Relaxed crystal structures

Li2CaSiO4 (Pmn21), relaxed in r2SCAN+rVV10:
{"group": "Pmn2_1", "cell": {"a": 7.103, "b": 4.897, "c": 4.851}, "sites": [["Ca", "2a", 0, 0.2498, 0.02], ["Li", "4b", 0.2485, 0.3048, 0.5063], ["Si", "2a", 0, 0.8059, 0.4925], ["O", "2a", 0, 0.1375, 0.5487], ["O", "2a", 0, 0.7662, 0.1555], ["O", "4b", 0.1917, 0.6744, 0.6211]]}
